Relaxed structures from a DFT study of the ligand transfer O* + CCl4 → O-CCl3* + Cl*, which hands Cl to a top Al atom (originally bonded to 3 O) on bare α-Al2O3(0001)

They can include metastable forms and reference structures, such as a clean host or a free molecule. Learned potentials proposed many of the starting structures, and made any amorphous part.

A slab (Al56CCl4O84), relaxed in r2SCAN+rVV10 with the first 35 atoms held:
145
Lattice="12.5758 0 0 -6.2879 10.891 0 0 0 25" pbc="T T F"
Al 0.001 0 6
Al 8.085 1.556 6
Al 3.594 3.112 6
Al -0.897 4.668 6
Al 7.187 6.224 6
Al 2.696 7.78 6
Al -1.796 9.335 6
O 11.002 0.59 6.137
O 1.299 1.069 6.137
O 3.871 1.453 6.137
O 6.511 2.146 6.137
O 9.383 2.625 6.137
O -0.621 3.009 6.137
O 2.019 3.702 6.137
O 4.892 4.181 6.137
O 7.464 4.565 6.137
O -2.472 5.258 6.137
O 0.401 5.737 6.137
O 2.972 6.121 6.137
O 5.612 6.814 6.137
O -4.091 7.293 6.137
O -1.519 7.677 6.137
O 1.121 8.369 6.137
O 3.994 8.848 6.137
O 6.565 9.233 6.137
O -3.37 9.925 6.137
O -0.498 10.404 6.137
O 2.074 10.789 6.137
Al 5.391 1.038 7.002
Al 0.899 2.594 7.002
Al 8.984 4.149 7.002
Al 4.492 5.705 7.002
Al 0.001 7.261 7.002
Al -4.491 8.817 7.002
Al 3.594 10.373 7.002
Al 2.696 0.519 7.283
Al 10.779 2.076 7.284
Al 6.29 3.631 7.284
Al 1.797 5.187 7.283
Al -2.695 6.741 7.284
Al 5.39 8.298 7.284
Al 0.9 9.854 7.284
O 4.276 0.062 8.283
O 6.793 0.561 8.282
O 9.595 0.929 8.278
O -0.214 1.618 8.282
O 2.301 2.117 8.283
O 5.102 2.489 8.282
O 7.869 3.174 8.279
O 10.386 3.671 8.279
O 0.611 4.046 8.282
O 3.377 4.729 8.283
O 5.889 5.229 8.278
O 8.696 5.603 8.279
O -1.109 6.289 8.277
O 1.403 6.785 8.282
O 4.203 7.157 8.281
O 6.972 7.841 8.282
O -3.088 8.342 8.282
O -0.286 8.715 8.283
O 2.48 9.396 8.282
O 4.997 9.894 8.283
O -4.779 10.269 8.283
Al -0.001 0.001 9.178
Al 8.09 1.558 9.175
Al 3.595 3.112 9.178
Al -0.902 4.672 9.172
Al 7.185 6.218 9.174
Al 2.696 7.779 9.178
Al -1.794 9.336 9.178
Al 5.394 1.039 9.581
Al 0.897 2.596 9.577
Al 8.983 4.149 9.601
Al 4.492 5.705 9.582
Al 0.002 7.261 9.58
Al -4.491 8.815 9.577
Al 3.593 10.372 9.582
O 8.375 0.101 10.48
O 11.174 0.475 10.48
O 1.113 0.982 10.482
O 3.885 1.66 10.48
O 6.683 2.034 10.48
O 9.198 2.517 10.462
O -0.606 3.214 10.48
O 2.188 3.586 10.484
O 4.707 4.089 10.482
O 7.463 4.779 10.461
O -2.284 5.152 10.456
O 0.219 5.648 10.481
O 2.984 6.327 10.48
O 5.782 6.699 10.48
O 8.302 7.204 10.48
O -1.505 7.884 10.482
O 1.292 8.255 10.483
O 3.808 8.754 10.479
O 6.581 9.437 10.483
O -3.201 9.808 10.484
O -0.683 10.313 10.481
Al 2.697 0.521 11.478
Al 10.767 2.085 11.476
Al 6.303 3.634 11.477
Al 1.795 5.188 11.478
Al -2.697 6.727 11.47
Al 5.391 8.293 11.477
Al 0.902 9.859 11.478
Al 12.57 0.004 11.76
Al 8.091 1.57 11.756
Al 3.601 3.114 11.76
Al -0.912 4.666 11.75
Al 7.197 6.21 11.755
Al 2.697 7.78 11.76
Al -1.796 9.333 11.76
O 6.971 0.454 12.622
O 9.603 1.144 12.63
O -0.408 1.528 12.622
O 2.478 2.005 12.622
O 5.121 2.699 12.625
O 7.7 3.093 12.616
O -2.038 3.568 12.603
O 0.614 4.254 12.626
O 3.194 4.636 12.625
O 6.072 5.113 12.63
O 8.716 5.787 12.602
O -1.299 6.191 12.621
O 1.578 6.67 12.626
O 4.215 7.363 12.625
O 6.788 7.737 12.62
O -2.916 8.222 12.627
O -0.276 8.923 12.626
O 2.296 9.303 12.625
O 5.168 9.78 12.623
O -4.77 10.48 12.62
O -2.195 10.858 12.623
Al 5.393 1.038 12.739
Al 0.898 2.592 12.705
Al 4.496 5.704 12.744
Al 0.002 7.262 12.726
Al -4.496 8.818 12.699
Al 3.593 10.375 12.746
Al 8.984 4.149 12.978
Cl 8.823 4.035 15.4
Cl -0.882 4.613 15.584
Cl -2.762 6.786 15.586
C -2.448 5.16 16.122
Cl -2.621 5.004 17.868

A slab (Al56CCl4O84), relaxed in r2SCAN+rVV10 with the first 35 atoms held:
145
Lattice="12.5758 0 0 -6.2879 10.891 0 0 0 25" pbc="T T F"
Al 0.001 0 6
Al 8.085 1.556 6
Al 3.594 3.112 6
Al -0.897 4.668 6
Al 7.187 6.224 6
Al 2.696 7.78 6
Al -1.796 9.335 6
O 11.002 0.59 6.137
O 1.299 1.069 6.137
O 3.871 1.453 6.137
O 6.511 2.146 6.137
O 9.383 2.625 6.137
O -0.621 3.009 6.137
O 2.019 3.702 6.137
O 4.892 4.181 6.137
O 7.464 4.565 6.137
O -2.472 5.258 6.137
O 0.401 5.737 6.137
O 2.972 6.121 6.137
O 5.612 6.814 6.137
O -4.091 7.293 6.137
O -1.519 7.677 6.137
O 1.121 8.369 6.137
O 3.994 8.848 6.137
O 6.565 9.233 6.137
O -3.37 9.925 6.137
O -0.498 10.404 6.137
O 2.074 10.789 6.137
Al 5.391 1.038 7.002
Al 0.899 2.594 7.002
Al 8.984 4.149 7.002
Al 4.492 5.705 7.002
Al 0.001 7.261 7.002
Al -4.491 8.817 7.002
Al 3.594 10.373 7.002
Al 2.696 0.519 7.283
Al 10.779 2.076 7.284
Al 6.29 3.631 7.284
Al 1.797 5.187 7.284
Al -2.694 6.741 7.284
Al 5.39 8.298 7.283
Al 0.899 9.854 7.284
O 4.278 0.063 8.282
O 6.793 0.562 8.283
O 9.595 0.929 8.278
O -0.214 1.617 8.282
O 2.301 2.117 8.282
O 5.103 2.49 8.282
O 7.869 3.174 8.279
O 10.386 3.671 8.279
O 0.61 4.046 8.283
O 3.377 4.729 8.283
O 5.889 5.23 8.277
O 8.696 5.602 8.278
O -1.11 6.288 8.278
O 1.403 6.784 8.281
O 4.203 7.158 8.282
O 6.971 7.841 8.28
O -3.088 8.342 8.281
O -0.286 8.714 8.282
O 2.481 9.396 8.281
O 4.996 9.895 8.282
O -4.778 10.27 8.282
Al 8.09 1.559 9.175
Al 3.595 3.112 9.178
Al -0.902 4.671 9.175
Al 7.187 6.22 9.171
Al 2.694 7.779 9.177
Al -1.794 9.336 9.177
Al -6.288 10.89 9.177
Al 5.394 1.04 9.582
Al 0.897 2.595 9.579
Al 8.983 4.149 9.6
Al 4.492 5.705 9.582
Al 0.001 7.26 9.581
Al -4.489 8.816 9.579
Al 3.593 10.372 9.577
O 8.376 0.099 10.481
O 11.172 0.472 10.481
O 1.114 0.98 10.481
O 3.885 1.661 10.48
O 6.685 2.034 10.482
O 9.198 2.519 10.461
O -0.608 3.214 10.481
O 2.189 3.587 10.483
O 4.707 4.09 10.482
O 7.462 4.779 10.461
O -2.288 5.15 10.463
O 0.216 5.647 10.482
O 2.983 6.327 10.479
O 5.782 6.701 10.478
O 8.301 7.201 10.474
O -1.505 7.882 10.481
O 1.293 8.254 10.48
O 3.809 8.759 10.483
O 6.581 9.439 10.478
O -3.197 9.811 10.48
O -0.682 10.313 10.481
Al 2.699 0.52 11.477
Al 10.769 2.082 11.474
Al 6.305 3.636 11.479
Al 1.793 5.186 11.478
Al -2.698 6.732 11.47
Al 5.394 8.294 11.476
Al 0.9 9.856 11.477
Al 7.191 6.215 11.747
Al 0 0.001 11.759
Al 8.09 1.572 11.756
Al 3.6 3.114 11.759
Al -0.913 4.664 11.758
Al 2.694 7.775 11.76
Al -1.796 9.333 11.759
O 6.973 0.454 12.626
O 9.606 1.137 12.617
O -0.406 1.525 12.622
O 2.477 2.004 12.621
O 5.121 2.7 12.625
O 7.704 3.095 12.62
O -2.037 3.559 12.613
O 0.614 4.253 12.624
O 3.193 4.636 12.625
O 6.072 5.116 12.629
O 8.706 5.796 12.6
O -1.305 6.187 12.63
O 1.574 6.669 12.625
O 4.215 7.362 12.623
O 6.79 7.74 12.619
O -2.916 8.222 12.622
O -0.276 8.921 12.624
O 2.293 9.299 12.623
O 5.175 9.778 12.622
O -4.766 10.477 12.621
O -2.193 10.86 12.623
Al 5.394 1.039 12.745
Al 0.898 2.592 12.716
Al 4.494 5.703 12.748
Al -0.004 7.258 12.737
Al -4.492 8.816 12.736
Al 3.596 10.367 12.7
Al 8.988 4.157 12.962
Cl 9.094 4.771 15.333
Cl 9.234 1.899 15.749
Cl -0.939 3.502 15.953
C 9.915 3.419 16.273
Cl 9.587 3.718 17.979

A slab (Al56CCl4O84), relaxed in r2SCAN+rVV10 with the first 35 atoms held:
145
Lattice="12.5758 0 0 -6.2879 10.891 0 0 0 25" pbc="T T F"
Al 0.001 0 6
Al 8.085 1.556 6
Al 3.594 3.112 6
Al -0.897 4.668 6
Al 7.187 6.224 6
Al 2.696 7.78 6
Al -1.796 9.335 6
O 11.002 0.59 6.137
O 1.299 1.069 6.137
O 3.871 1.453 6.137
O 6.511 2.146 6.137
O 9.383 2.625 6.137
O -0.621 3.009 6.137
O 2.019 3.702 6.137
O 4.892 4.181 6.137
O 7.464 4.565 6.137
O -2.472 5.258 6.137
O 0.401 5.737 6.137
O 2.972 6.121 6.137
O 5.612 6.814 6.137
O -4.091 7.293 6.137
O -1.519 7.677 6.137
O 1.121 8.369 6.137
O 3.994 8.848 6.137
O 6.565 9.233 6.137
O -3.37 9.925 6.137
O -0.498 10.404 6.137
O 2.074 10.789 6.137
Al 5.391 1.038 7.002
Al 0.899 2.594 7.002
Al 8.984 4.149 7.002
Al 4.492 5.705 7.002
Al 0.001 7.261 7.002
Al -4.491 8.817 7.002
Al 3.594 10.373 7.002
Al 2.696 0.519 7.284
Al 10.78 2.075 7.283
Al 6.288 3.632 7.284
Al 1.799 5.187 7.284
Al -2.694 6.743 7.283
Al 5.39 8.297 7.284
Al 0.899 9.854 7.283
O 4.277 0.06 8.282
O 6.793 0.559 8.283
O 9.594 0.934 8.283
O -0.215 1.618 8.283
O 2.301 2.117 8.283
O 5.103 2.485 8.278
O 7.871 3.174 8.282
O 10.385 3.673 8.282
O 0.61 4.045 8.282
O 3.378 4.729 8.279
O 5.895 5.227 8.279
O 8.695 5.602 8.282
O -1.114 6.285 8.283
O 1.398 6.785 8.278
O 4.204 7.159 8.279
O 6.975 7.845 8.277
O -3.088 8.341 8.282
O -0.288 8.713 8.281
O 2.48 9.397 8.282
O 4.996 9.898 8.282
O -4.778 10.27 8.283
Al 0.002 0 9.178
Al 8.084 1.557 9.178
Al 3.599 3.114 9.175
Al -0.897 4.668 9.178
Al 7.183 6.227 9.172
Al 2.694 7.774 9.174
Al -1.795 9.335 9.178
Al 5.39 1.037 9.582
Al 0.902 2.595 9.582
Al 8.982 4.151 9.578
Al 4.492 5.705 9.601
Al 0.001 7.26 9.582
Al -4.49 8.817 9.58
Al 3.593 10.371 9.577
O 8.378 0.102 10.483
O 11.171 0.473 10.485
O 1.113 0.978 10.481
O 3.884 1.657 10.481
O 6.682 2.031 10.48
O 9.197 2.537 10.481
O -0.607 3.215 10.48
O 2.192 3.589 10.48
O 4.706 4.073 10.462
O 7.478 4.771 10.48
O -2.303 5.142 10.483
O 0.216 5.645 10.482
O 2.971 6.334 10.461
O 5.8 6.708 10.455
O 8.304 7.203 10.481
O -1.507 7.883 10.48
O 1.29 8.255 10.479
O 3.81 8.76 10.48
O 6.579 9.439 10.482
O -3.2 9.811 10.483
O -0.683 10.31 10.479
Al 2.698 0.524 11.478
Al 10.781 2.077 11.477
Al 6.276 3.641 11.476
Al 1.812 5.19 11.477
Al -2.696 6.743 11.477
Al 5.388 8.282 11.47
Al 0.899 9.849 11.477
Al 8.079 1.56 11.759
Al 3.6 3.125 11.756
Al -0.891 4.67 11.76
Al 7.173 6.222 11.75
Al 2.705 7.766 11.755
Al -1.795 9.335 11.76
Al -6.287 10.888 11.761
O 6.965 0.446 12.622
O 9.602 1.146 12.62
O -0.399 1.523 12.624
O 2.48 2.009 12.622
O 5.112 2.7 12.63
O 7.677 3.084 12.623
O -2.014 3.561 12.622
O 0.628 4.254 12.624
O 3.209 4.649 12.617
O 6.047 5.124 12.605
O 8.698 5.81 12.625
O -1.298 6.192 12.625
O 1.581 6.669 12.63
O 4.225 7.343 12.601
O 6.786 7.747 12.621
O -2.913 8.225 12.626
O -0.276 8.919 12.625
O 2.296 9.293 12.619
O 5.168 9.778 12.628
O -4.767 10.478 12.626
O -2.196 10.859 12.625
Al 5.39 1.039 12.747
Al 0.901 2.593 12.739
Al 8.983 4.148 12.711
Al 0.004 7.26 12.744
Al -4.489 8.817 12.728
Al 3.588 10.374 12.699
Al 4.493 5.706 12.978
Cl 4.329 5.616 15.404
Cl 5.339 8.364 15.547
Cl 7.2 6.176 15.616
C 5.63 6.747 16.12
Cl 5.433 6.628 17.867

A slab (Al56CCl4O84), relaxed in r2SCAN+rVV10 with the first 35 atoms held:
145
Lattice="12.5758 0 0 -6.2879 10.891 0 0 0 25" pbc="T T F"
Al 0.001 0 6
Al 8.085 1.556 6
Al 3.594 3.112 6
Al -0.897 4.668 6
Al 7.187 6.224 6
Al 2.696 7.78 6
Al -1.796 9.335 6
O 11.002 0.59 6.137
O 1.299 1.069 6.137
O 3.871 1.453 6.137
O 6.511 2.146 6.137
O 9.383 2.625 6.137
O -0.621 3.009 6.137
O 2.019 3.702 6.137
O 4.892 4.181 6.137
O 7.464 4.565 6.137
O -2.472 5.258 6.137
O 0.401 5.737 6.137
O 2.972 6.121 6.137
O 5.612 6.814 6.137
O -4.091 7.293 6.137
O -1.519 7.677 6.137
O 1.121 8.369 6.137
O 3.994 8.848 6.137
O 6.565 9.233 6.137
O -3.37 9.925 6.137
O -0.498 10.404 6.137
O 2.074 10.789 6.137
Al 5.391 1.038 7.002
Al 0.899 2.594 7.002
Al 8.984 4.149 7.002
Al 4.492 5.705 7.002
Al 0.001 7.261 7.002
Al -4.491 8.817 7.002
Al 3.594 10.373 7.002
Al 2.696 0.519 7.283
Al 10.779 2.076 7.284
Al 6.29 3.631 7.284
Al 1.797 5.187 7.284
Al -2.694 6.741 7.284
Al 5.39 8.298 7.283
Al 0.899 9.854 7.284
O 4.278 0.063 8.282
O 6.793 0.562 8.283
O 9.595 0.929 8.278
O -0.214 1.617 8.282
O 2.301 2.117 8.283
O 5.102 2.49 8.283
O 7.869 3.174 8.279
O 10.386 3.671 8.28
O 0.61 4.046 8.283
O 3.377 4.729 8.283
O 5.889 5.23 8.278
O 8.696 5.602 8.279
O -1.11 6.288 8.279
O 1.403 6.784 8.282
O 4.203 7.158 8.282
O 6.971 7.841 8.28
O -3.088 8.342 8.282
O -0.286 8.714 8.282
O 2.481 9.396 8.282
O 4.996 9.895 8.282
O -4.778 10.27 8.282
Al 8.09 1.559 9.175
Al 3.595 3.112 9.178
Al -0.901 4.671 9.175
Al 7.187 6.22 9.171
Al 2.694 7.778 9.178
Al -1.794 9.336 9.177
Al -6.288 10.89 9.177
Al 5.394 1.039 9.583
Al 0.897 2.595 9.579
Al 8.983 4.149 9.6
Al 4.492 5.705 9.582
Al 0.001 7.26 9.581
Al -4.489 8.816 9.58
Al 3.593 10.372 9.577
O 8.376 0.099 10.481
O 11.172 0.473 10.481
O 1.114 0.98 10.482
O 3.885 1.661 10.48
O 6.685 2.034 10.483
O 9.198 2.518 10.461
O -0.608 3.214 10.482
O 2.189 3.587 10.483
O 4.707 4.09 10.483
O 7.462 4.778 10.461
O -2.288 5.15 10.463
O 0.216 5.647 10.483
O 2.983 6.327 10.48
O 5.782 6.701 10.478
O 8.301 7.201 10.474
O -1.505 7.882 10.482
O 1.293 8.254 10.48
O 3.809 8.759 10.484
O 6.581 9.439 10.479
O -3.197 9.811 10.481
O -0.681 10.313 10.481
Al 2.699 0.52 11.477
Al 10.769 2.082 11.473
Al 6.304 3.635 11.479
Al 1.793 5.186 11.479
Al -2.698 6.731 11.47
Al 5.394 8.294 11.476
Al 0.9 9.857 11.478
Al 7.191 6.215 11.747
Al 0.001 0.002 11.759
Al 8.091 1.572 11.756
Al 3.6 3.114 11.76
Al -0.913 4.665 11.758
Al 2.694 7.776 11.76
Al -1.796 9.333 11.76
O 6.973 0.455 12.627
O 9.606 1.137 12.617
O -0.406 1.524 12.622
O 2.477 2.004 12.623
O 5.121 2.7 12.625
O 7.705 3.096 12.62
O -2.037 3.559 12.613
O 0.613 4.253 12.625
O 3.192 4.636 12.625
O 6.072 5.116 12.629
O 8.706 5.795 12.6
O -1.304 6.187 12.631
O 1.574 6.669 12.626
O 4.215 7.363 12.623
O 6.79 7.74 12.62
O -2.916 8.222 12.623
O -0.276 8.921 12.624
O 2.293 9.3 12.625
O 5.176 9.777 12.621
O -4.766 10.477 12.622
O -2.193 10.86 12.623
Al 5.395 1.039 12.745
Al 0.897 2.592 12.717
Al 4.494 5.703 12.745
Al -0.004 7.258 12.737
Al -4.491 8.815 12.735
Al 3.597 10.367 12.7
Al 8.987 4.157 12.965
Cl 9.096 4.763 15.337
Cl 9.218 1.889 15.749
Cl -0.939 3.474 15.927
C 9.919 3.402 16.266
Cl 9.612 3.703 17.975
